Relaxed crystal structures

PbO2 (Pnma), relaxed in r2SCAN:
{"group": "Pnma", "cell": {"a": 5.454, "b": 3.711, "c": 7.427}, "sites": [["Pb", "4c", 0.2348, 0.25, 0.0879], ["O", "4c", -0.0198, 0.25, 0.8631], ["O", "4c", 0.1193, 0.25, 0.389]]}

PbF2 (Pnma), relaxed in r2SCAN:
{"group": "Pnma", "cell": {"a": 13.013, "b": 3.812, "c": 3.913}, "sites": [["Pb", "4c", 0.1294, 0.25, 0.7923], ["F", "4c", 0.7468, 0.25, 0.2521], ["F", "4c", 0.9255, 0.25, 0.8264]]}

PbF2 (P4/nmm), relaxed in r2SCAN:
{"group": "P4/nmm", "origin": 2, "cell": {"a": 3.783, "c": 6.533}, "sites": [["Pb", "2c", 0.25, 0.25, 0.243], ["F", "2a", 0.75, 0.25, 0], ["F", "2c", 0.25, 0.25, 0.6494]]}

PbF2 (Pnma), relaxed in r2SCAN:
{"group": "Pnma", "cell": {"a": 3.875, "b": 3.633, "c": 13.412}, "sites": [["Pb", "4c", 0.2875, 0.25, 0.1196], ["F", "4c", 0.7476, 0.25, 0.0027], ["F", "4c", 0.3036, 0.25, 0.8344]]}

PbF2 (Pnma), relaxed in r2SCAN:
{"group": "Pnma", "cell": {"a": 13.064, "b": 3.788, "c": 3.817}, "sites": [["Pb", "4c", 0.1212, 0.25, 0.2678], ["F", "4c", 0.001, 0.25, 0.7503], ["F", "4c", 0.324, 0.25, 0.2056]]}

PbF2 (Pnma), relaxed in r2SCAN:
{"group": "Pnma", "cell": {"a": 8.562, "b": 3.99, "c": 6.186}, "sites": [["Pb", "4c", 0.099, 0.25, 0.2438], ["F", "4c", 0.8699, 0.25, 0.0336], ["F", "4c", 0.5351, 0.25, 0.8642]]}
